Relaxed surfaces of InAsSiO6 (P312)

Miller indices refer to the conventional cell with roughly a = 4.8 Å, c = 4.6 Å. A slab's termination, or an adsorbate's site, needn't be the most stable one. Unless it was free, the lattice is the bulk crystal's, which may come from another functional.

A (2-1-12) slab (7 As, 7 In, 42 O and 7 Si atoms), relaxed in r2SCAN:
63
Lattice="6.6055 0 0 0 8.2209 0 0 0 26.5307" pbc="T T F"
O 6.267 8.182 7.253
O 1.597 1.607 7.95
O 1.598 6.689 7.978
In 3.027 8.173 8.342
As 6.576 1.269 8.39
Si 0.033 6.954 8.421
O 4.795 6.712 8.536
O 4.729 1.54 8.561
O 4.405 4.081 8.779
O 6.508 2.693 9.516
O 6.571 5.553 9.455
O 0.143 8.201 9.623
As 4.735 5.439 9.833
Si 4.732 2.783 9.852
In 1.459 4.12 10.019
O 2.982 2.599 10.234
O 2.955 5.652 10.276
O 2.825 8.193 10.466
O 5.017 4.085 11.068
O 4.845 1.552 11.188
O 4.82 6.692 11.221
As 3.078 1.383 11.578
Si 3.089 6.835 11.577
In 6.313 8.217 11.707
O 1.326 6.72 11.927
O 1.29 1.528 11.962
O 1.121 4.082 12.134
O 3.368 8.192 12.715
O 3.131 2.601 12.935
O 3.165 5.647 12.901
Si 1.382 2.728 13.265
In 4.685 4.115 13.265
As 1.382 5.496 13.265
O 6.238 2.601 13.595
O 6.204 5.647 13.629
O 6.002 8.192 13.816
O 1.643 4.082 14.396
O 1.474 1.528 14.569
O 1.439 6.72 14.603
In 3.056 8.217 14.824
As 6.291 1.383 14.952
Si 6.281 6.835 14.954
O 4.525 1.552 15.343
O 4.55 6.692 15.309
O 4.352 4.085 15.463
O 6.544 8.193 16.064
O 6.387 2.599 16.296
O 6.415 5.652 16.254
In 1.305 4.12 16.511
Si 4.638 2.783 16.679
As 4.635 5.439 16.698
O 2.621 8.201 16.907
O 2.861 2.693 17.015
O 2.799 5.553 17.076
O 4.965 4.081 17.751
O 4.64 1.54 17.97
O 4.574 6.712 17.994
As 2.794 1.269 18.14
Si 2.731 6.954 18.11
In 6.343 8.173 18.189
O 1.167 1.607 18.581
O 1.166 6.689 18.553
O 3.103 8.182 19.278

A (10-12) slab (6 As, 6 In, 36 O and 6 Si atoms), relaxed in r2SCAN with the first 20 atoms held:
54
Lattice="4.7464 0 0 0 9.4174 0 0 0 26.0963" pbc="T T F"
O 2.994 3.869 10.906
O 4.126 8.732 11.18
Si 0 0.969 11.391
O 0.852 2.508 11.667
O 1.521 7.37 11.941
In 0 4.482 12.059
O 3.274 1.57 12.191
O 3.846 6.432 12.465
As 0 7.995 12.728
O 0.621 0.281 12.911
O 1.753 5.143 13.185
Si 2.373 6.799 13.396
O 3.225 8.337 13.672
O 3.894 3.782 13.946
In 2.373 0.894 14.064
O 0.9 7.399 14.196
O 1.473 2.844 14.471
As 2.373 4.406 14.733
O 2.994 6.11 14.916
O 4.126 1.555 15.191
O 4.316 6.816 7.106
O 0.434 0.319 7.26
Si 4.48 8.351 7.81
O 1.509 5.092 7.864
In 0.013 2.118 8.17
O 3.852 4.112 8.309
O 3.069 8.853 8.345
As 0.052 5.788 8.533
O 1.801 2.842 9.115
O 0.599 7.54 9.051
Si 2.362 4.564 9.272
O 3.268 6.035 9.54
O 3.891 1.543 9.979
In 2.384 8.016 10.039
O 0.903 5.121 10.143
O 1.456 0.621 10.468
As 2.366 2.178 10.717
Si 0.004 3.196 15.359
O 0.885 4.725 15.723
O 1.5 0.218 16.006
In 4.73 6.77 15.962
O 3.296 3.828 16.181
O 3.776 8.706 16.624
As 4.73 0.806 16.833
O 0.535 2.577 16.988
O 1.726 7.31 17.079
Si 2.28 9.038 17.539
O 3.188 1.219 17.836
O 4.108 5.968 17.798
In 2.32 3.191 17.87
O 0.877 0.257 18.266
As 2.628 6.49 18.342
O 1.935 5.028 18.919
O 2.767 8.052 19.048

A (11-22) slab (7 As, 7 In, 42 O and 7 Si atoms), relaxed in r2SCAN:
63
Lattice="6.6055 0 0 0 8.2209 0 0 0 24.8042" pbc="T T F"
O 5.518 0.034 7.03
O 5.194 2.43 7.353
O 1.192 2.504 7.45
O 1.248 5.698 7.393
O 5.167 5.737 7.362
O 1.145 0.035 7.48
In 3.328 0.031 7.645
Si 6.592 1.439 7.625
As 6.57 6.779 7.587
O 3.659 4.144 8.748
In 1.484 4.051 8.838
O 3.431 1.534 9.029
As 4.799 2.76 9.047
Si 4.789 5.473 9.048
O 3.482 6.68 8.97
O 6.144 1.431 9.272
O 5.937 4.147 9.334
O 6.116 6.745 9.291
O 1.939 0.026 10.446
O 1.781 2.598 10.628
O 1.752 5.59 10.645
In 6.373 0.004 10.845
Si 3.067 1.392 10.757
O 4.391 2.596 10.837
O 4.419 5.608 10.802
As 3.058 6.825 10.751
O 4.193 0.024 11.025
O 0.238 4.142 12.122
O 0.043 1.518 12.33
O 0.084 6.674 12.29
As 1.382 2.765 12.402
In 4.685 4.113 12.402
Si 1.382 5.459 12.402
O 2.721 1.518 12.474
O 2.68 6.674 12.514
O 2.526 4.142 12.682
O 5.176 0.024 13.779
In 2.997 0.004 13.959
Si 6.302 1.392 14.047
O 4.979 2.596 13.967
O 4.951 5.608 14.002
As 6.312 6.825 14.053
O 0.983 2.598 14.176
O 1.012 5.59 14.159
O 0.825 0.026 14.359
O 3.225 1.431 15.532
O 3.433 4.147 15.47
O 3.253 6.745 15.513
O 5.939 1.534 15.776
As 4.571 2.76 15.757
Si 4.58 5.473 15.756
O 5.888 6.68 15.834
In 1.28 4.051 15.966
O 5.711 4.144 16.056
In 6.042 0.031 17.159
Si 2.777 1.439 17.179
As 2.8 6.779 17.217
O 1.619 0.035 17.324
O 1.572 2.504 17.354
O 1.516 5.698 17.411
O 4.203 5.737 17.442
O 4.176 2.43 17.451
O 3.852 0.034 17.774

A (10-12) slab (9 As, 9 In, 54 O and 9 Si atoms), relaxed in r2SCAN with the first 27 atoms held:
81
Lattice="4.7464 0 0 0 9.4174 0 0 0 32.1118" pbc="T T F"
O 1.753 5.143 13.185
Si 2.373 6.799 13.396
O 3.225 8.337 13.672
O 3.894 3.782 13.946
In 2.373 0.894 14.064
O 0.9 7.399 14.196
O 1.473 2.844 14.471
As 2.373 4.406 14.733
O 2.994 6.11 14.916
O 4.126 1.555 15.191
Si 0 3.21 15.401
O 0.852 4.749 15.677
O 1.521 0.194 15.951
In 0 6.723 16.069
O 3.274 3.811 16.201
O 3.846 8.673 16.476
As 0 0.818 16.738
O 0.621 2.522 16.921
O 1.753 7.384 17.196
Si 2.373 9.04 17.406
O 3.225 1.161 17.682
O 3.894 6.023 17.957
In 2.373 3.135 18.075
O 0.9 0.222 18.206
O 1.473 5.085 18.481
As 2.373 6.648 18.743
O 2.994 8.351 18.926
O 4.316 6.833 7.076
O 0.403 0.319 7.258
O 1.502 5.081 7.8
Si 4.476 8.349 7.813
In 4.737 2.113 8.178
O 3.845 4.102 8.241
O 3.06 8.828 8.365
As 0.054 5.783 8.486
O 0.605 7.535 9.036
O 1.792 2.81 9.076
Si 2.367 4.538 9.199
O 3.268 6.021 9.485
O 3.883 1.521 9.995
O 0.909 5.121 10.067
In 2.381 8 10.077
O 1.446 0.619 10.503
As 2.356 2.172 10.72
O 2.995 3.858 10.795
O 4.115 8.752 11.236
Si 4.741 0.987 11.437
O 0.844 2.546 11.67
In 0.005 4.53 11.929
O 1.52 7.364 11.957
O 3.264 1.602 12.222
O 3.843 6.436 12.459
As 0 8.003 12.726
O 0.618 0.296 12.958
O 4.117 3.782 19.199
Si 0.004 5.449 19.385
O 0.865 6.979 19.725
O 1.527 2.406 19.984
In 0.008 8.943 20.102
O 3.286 6.061 20.204
O 3.853 1.463 20.558
As 4.743 3.056 20.721
O 0.621 4.752 20.9
O 1.733 0.216 21.354
Si 2.377 1.857 21.449
O 3.256 3.393 21.717
In 2.357 5.429 21.993
O 3.891 8.302 22.064
O 0.917 2.514 22.212
O 1.428 7.357 22.674
As 2.376 8.881 22.925
O 2.92 1.257 23.081
O 4.118 5.96 23.105
Si 4.68 7.684 23.591
O 1.747 4.62 23.821
In 4.74 1.842 23.932
O 0.841 9.27 23.921
O 3.279 8.314 24.331
As 0.268 5.139 24.378
O 4.324 3.688 24.968
O 0.413 6.7 25.083
